Relaxed structures: Pnma MoO3(100) on Fm-3m SnTe(110)

6 cells of MoO3(100) on 3 of SnTe(110), with [001] along [1-1-2]; the film is strained by −0.5% and −0.8% in the plane and +1.0% along its normal. The learned potential PET-MAD placed the film on the substrate, for up to three pairs of terminations. DFT then relaxed up to 6 Å on each side of the interface, with the rest of the substrate held and the rest of the film rigid, and the same atoms of each slab alone.

The interface (36 Mo, 108 O, 30 Sn and 30 Te atoms), relaxed in r2SCAN+rVV10:
204
Lattice="4.4811 6.3372 0 -8.9622 6.3372 0 0 0 56" pbc="T T F"
Te -6.725 6.263 6.748
Te -2.244 6.263 6.748
Te 2.237 6.263 6.748
Sn -2.241 3.332 6.843
Sn 2.24 3.332 6.843
Sn -2.241 9.669 6.843
Sn -4.478 6.334 8.78
Sn 0.003 6.334 8.78
Sn -4.478 12.671 8.78
Te -0.003 3.12 8.855
Te -4.484 9.457 8.855
Te -0.003 9.457 8.855
Sn -2.24 3.169 11.232
Sn 2.241 3.169 11.232
Te -6.722 6.337 11.232
Te -2.24 6.337 11.232
Te 2.24 6.337 11.232
Sn -2.24 9.506 11.232
Sn 0 0 13.473
Te -4.481 3.169 13.473
Te 0 3.169 13.473
Sn -4.481 6.337 13.473
Sn 0 6.337 13.473
Te -4.481 9.506 13.473
Sn -2.24 3.169 15.713
Sn 2.24 3.169 15.713
Te -6.722 6.337 15.713
Te -2.24 6.337 15.713
Te 2.24 6.337 15.713
Sn -2.24 9.506 15.713
Sn 0 0 17.954
Te -4.481 3.169 17.954
Te 0 3.169 17.954
Sn -4.481 6.337 17.954
Sn 0 6.337 17.954
Te -4.481 9.506 17.954
Sn -2.24 3.169 20.195
Sn 2.241 3.169 20.195
Te -6.722 6.337 20.195
Te -2.24 6.337 20.195
Te 2.24 6.337 20.195
Sn -2.24 9.506 20.195
Te -4.463 3.173 22.335
Te 0.031 3.164 22.342
Sn -4.462 6.183 22.397
Sn 0.035 6.18 22.407
Te -4.47 9.504 22.351
Sn -4.485 12.519 22.412
Te 2.229 6.255 24.596
Te -6.71 6.272 24.741
Sn -2.172 3.015 24.783
Te -2.273 6.251 24.773
Sn -2.193 9.387 24.81
Sn -6.639 9.405 24.879
Te 0.086 9.394 26.716
Te 0.025 3.059 26.811
Te -4.34 9.468 26.829
Sn -4.487 6.003 26.872
Sn 0.036 5.992 26.886
Sn -4.489 12.418 26.863
O -2.468 1.904 29.135
O -8.348 6.27 29.141
O -3.162 7.204 29.134
O -5.609 4.385 29.184
O -0.263 5.371 29.173
O -6.378 9.497 29.162
Mo -2.573 1.937 30.816
Mo -5.566 4.104 30.849
Mo -3.304 7.248 30.823
Mo -6.332 9.353 30.837
O -1.354 3.681 30.944
Mo -0.341 5.142 30.878
Mo -8.536 6.188 30.858
O -2.096 8.955 30.964
O -5.111 11.096 30.975
O -4.351 5.81 31.069
O 0.886 6.838 31.093
O -7.335 7.888 31.056
O -3.945 3.178 31.326
O -4.696 8.474 31.331
O -0.946 1.07 31.402
O 1.255 4.24 31.429
O -1.709 6.343 31.444
O -6.969 5.286 31.463
O -2.438 2.16 33.205
O -5.433 4.247 33.199
O -0.22 5.297 33.205
O -8.432 6.361 33.207
O -3.192 7.437 33.209
O -6.173 9.545 33.204
O 0.223 2.73 33.544
O -2.785 4.852 33.541
O 2.442 5.912 33.539
O -5.764 6.961 33.534
O -0.525 8.011 33.535
O -3.522 10.128 33.545
Mo -0.789 1.324 33.763
Mo -3.773 3.431 33.763
Mo 1.454 4.49 33.762
Mo -6.762 5.545 33.761
Mo -1.54 6.607 33.762
Mo -4.523 8.715 33.764
O -0.882 1.189 35.425
O -3.87 3.301 35.425
O 1.358 4.358 35.425
O -6.857 5.414 35.425
O -1.629 6.47 35.425
O -4.617 8.582 35.425
O -1.256 3.827 36.046
O -4.244 5.94 36.046
O 0.984 6.996 36.046
O -7.231 8.052 36.046
O -2.003 9.108 36.046
O -4.991 11.221 36.046
Mo -1.175 3.959 37.713
Mo -4.163 6.071 37.713
Mo 1.065 7.127 37.713
Mo -7.15 8.184 37.713
Mo -1.922 9.24 37.713
Mo -4.909 11.352 37.713
O -2.437 2.221 37.944
O -5.424 4.333 37.944
O -0.197 5.389 37.944
O -8.412 6.446 37.944
O -3.184 7.502 37.944
O -6.171 9.614 37.944
O 0.139 2.665 38.26
O -2.848 4.777 38.26
O 2.38 5.834 38.26
O -5.835 6.89 38.26
O -0.608 7.946 38.26
O -3.595 10.059 38.26
O -1.342 3.733 40.089
O -4.329 5.846 40.089
O 0.899 6.902 40.089
O -7.316 7.958 40.089
O -2.089 9.014 40.089
O -5.076 11.127 40.089
O -1.009 1.013 40.407
O -3.997 3.125 40.407
O 1.231 4.181 40.407
O -6.984 5.237 40.407
O -1.756 6.294 40.407
O -4.744 8.406 40.407
Mo -0.023 2.439 40.637
Mo -3.01 4.551 40.637
Mo 2.217 5.607 40.637
Mo -5.998 6.663 40.637
Mo -0.77 7.72 40.637
Mo -3.757 9.832 40.637
O 0.06 2.565 42.304
O -2.927 4.677 42.304
O 2.301 5.734 42.304
O -5.914 6.79 42.304
O -0.686 7.846 42.304
O -3.674 9.958 42.304
O -2.555 2.035 42.925
O -5.542 4.148 42.925
O -0.314 5.204 42.925
O -8.53 6.26 42.925
O -3.302 7.316 42.925
O -6.289 9.429 42.925
Mo -2.64 1.915 44.591
Mo -5.628 4.027 44.591
Mo -0.4 5.083 44.591
Mo -8.615 6.139 44.591
Mo -3.387 7.196 44.591
Mo -6.375 9.308 44.591
O -1.4 3.672 44.829
O -4.388 5.785 44.829
O 0.84 6.841 44.829
O -7.375 7.897 44.829
O -2.147 8.953 44.829
O -5.134 11.066 44.829
O -0.978 1.099 45.133
O -3.966 3.211 45.133
O 1.262 4.267 45.133
O -6.953 5.323 45.133
O -1.725 6.379 45.133
O -4.713 8.492 45.133
O -2.487 2.13 46.977
O -5.475 4.243 46.977
O -0.247 5.299 46.977
O -8.462 6.355 46.977
O -3.234 7.411 46.977
O -6.222 9.524 46.977
O 0.175 2.732 47.307
O -2.812 4.844 47.307
O 2.415 5.901 47.307
O -5.8 6.957 47.307
O -0.572 8.013 47.307
O -3.559 10.125 47.307
Mo -0.821 1.312 47.535
Mo -3.809 3.425 47.535
Mo 1.419 4.481 47.535
Mo -6.796 5.537 47.535
Mo -1.568 6.593 47.535
Mo -4.556 8.706 47.535
O -0.913 1.183 49.192
O -3.9 3.296 49.192
O 1.327 4.352 49.192
O -6.888 5.408 49.192
O -1.66 6.464 49.192
O -4.647 8.577 49.192

The strained slab of Pnma MoO3(100) alone (36 Mo and 108 O atoms), relaxed in r2SCAN+rVV10:
144
Lattice="4.4811 6.3372 0 -8.9622 6.3372 0 0 0 33.6" pbc="T T F"
O -2.491 2.031 6.845
O -5.478 4.143 6.845
O -0.25 5.199 6.845
O -8.465 6.255 6.845
O -3.237 7.312 6.845
O -6.225 9.424 6.845
Mo -2.579 1.905 8.503
Mo -5.567 4.017 8.503
Mo -0.339 5.074 8.503
Mo -8.554 6.13 8.503
Mo -3.326 7.186 8.503
Mo -6.314 9.298 8.503
O -1.341 3.655 8.733
O -4.329 5.768 8.733
O 0.899 6.824 8.733
O -7.315 7.88 8.733
O -2.087 8.936 8.733
O -5.076 11.049 8.733
O -0.917 1.088 9.053
O -3.904 3.2 9.053
O 1.324 4.257 9.053
O -6.891 5.314 9.053
O -1.663 6.369 9.053
O -4.651 8.481 9.053
O -2.42 2.129 10.895
O -5.407 4.241 10.896
O -0.179 5.297 10.896
O -8.394 6.354 10.895
O -3.166 7.409 10.896
O -6.154 9.521 10.896
O 0.245 2.728 11.209
O -2.742 4.841 11.209
O 2.485 5.897 11.209
O -5.73 6.953 11.209
O -0.502 8.009 11.209
O -3.489 10.121 11.21
Mo -0.754 1.314 11.44
Mo -3.741 3.427 11.44
Mo 1.487 4.483 11.44
Mo -6.729 5.539 11.44
Mo -1.501 6.595 11.44
Mo -4.488 8.707 11.44
O -0.844 1.188 13.103
O -3.831 3.3 13.103
O 1.396 4.356 13.103
O -6.819 5.412 13.103
O -1.591 6.469 13.103
O -4.578 8.581 13.103
O -1.218 3.826 13.724
O -4.206 5.938 13.724
O 1.022 6.995 13.724
O -7.193 8.051 13.724
O -1.965 9.107 13.724
O -4.952 11.219 13.724
Mo -1.137 3.957 15.391
Mo -4.124 6.07 15.391
Mo 1.103 7.126 15.391
Mo -7.112 8.182 15.391
Mo -1.884 9.238 15.391
Mo -4.871 11.351 15.391
O -2.399 2.219 15.622
O -5.386 4.332 15.622
O -0.158 5.388 15.622
O -8.374 6.444 15.622
O -3.146 7.5 15.622
O -6.133 9.613 15.622
O 0.177 2.664 15.938
O -2.81 4.776 15.938
O 2.418 5.832 15.938
O -5.797 6.888 15.938
O -0.569 7.945 15.938
O -3.557 10.057 15.938
O -1.304 3.732 17.767
O -4.291 5.844 17.767
O 0.937 6.9 17.767
O -7.278 7.956 17.767
O -2.05 9.013 17.767
O -5.038 11.125 17.767
O -0.971 1.011 18.085
O -3.959 3.123 18.085
O 1.269 4.18 18.085
O -6.946 5.236 18.085
O -1.718 6.292 18.085
O -4.705 8.405 18.085
Mo 0.015 2.437 18.315
Mo -2.972 4.55 18.315
Mo 2.256 5.606 18.315
Mo -5.96 6.662 18.315
Mo -0.732 7.718 18.315
Mo -3.719 9.831 18.315
O 0.099 2.563 19.982
O -2.889 4.676 19.982
O 2.339 5.732 19.982
O -5.876 6.788 19.982
O -0.648 7.845 19.982
O -3.636 9.957 19.982
O -2.517 2.034 20.603
O -5.504 4.146 20.603
O -0.276 5.203 20.603
O -8.492 6.259 20.603
O -3.264 7.315 20.603
O -6.251 9.427 20.603
Mo -2.602 1.913 22.269
Mo -5.59 4.026 22.269
Mo -0.362 5.082 22.269
Mo -8.577 6.138 22.269
Mo -3.349 7.194 22.269
Mo -6.336 9.307 22.269
O -1.362 3.671 22.507
O -4.349 5.783 22.507
O 0.878 6.839 22.507
O -7.337 7.896 22.507
O -2.109 8.952 22.507
O -5.096 11.064 22.507
O -0.94 1.097 22.811
O -3.928 3.209 22.811
O 1.3 4.266 22.811
O -6.915 5.322 22.811
O -1.687 6.378 22.811
O -4.675 8.49 22.811
O -2.449 2.129 24.655
O -5.437 4.241 24.655
O -0.209 5.298 24.655
O -8.424 6.354 24.655
O -3.196 7.41 24.655
O -6.184 9.522 24.655
O 0.213 2.731 24.985
O -2.774 4.843 24.985
O 2.454 5.899 24.985
O -5.762 6.955 24.985
O -0.534 8.011 24.985
O -3.521 10.124 24.985
Mo -0.783 1.311 25.213
Mo -3.77 3.423 25.213
Mo 1.457 4.479 25.213
Mo -6.758 5.536 25.213
Mo -1.53 6.592 25.213
Mo -4.517 8.704 25.213
O -0.875 1.182 26.87
O -3.862 3.294 26.87
O 1.366 4.35 26.87
O -6.85 5.407 26.87
O -1.622 6.463 26.87
O -4.609 8.575 26.87
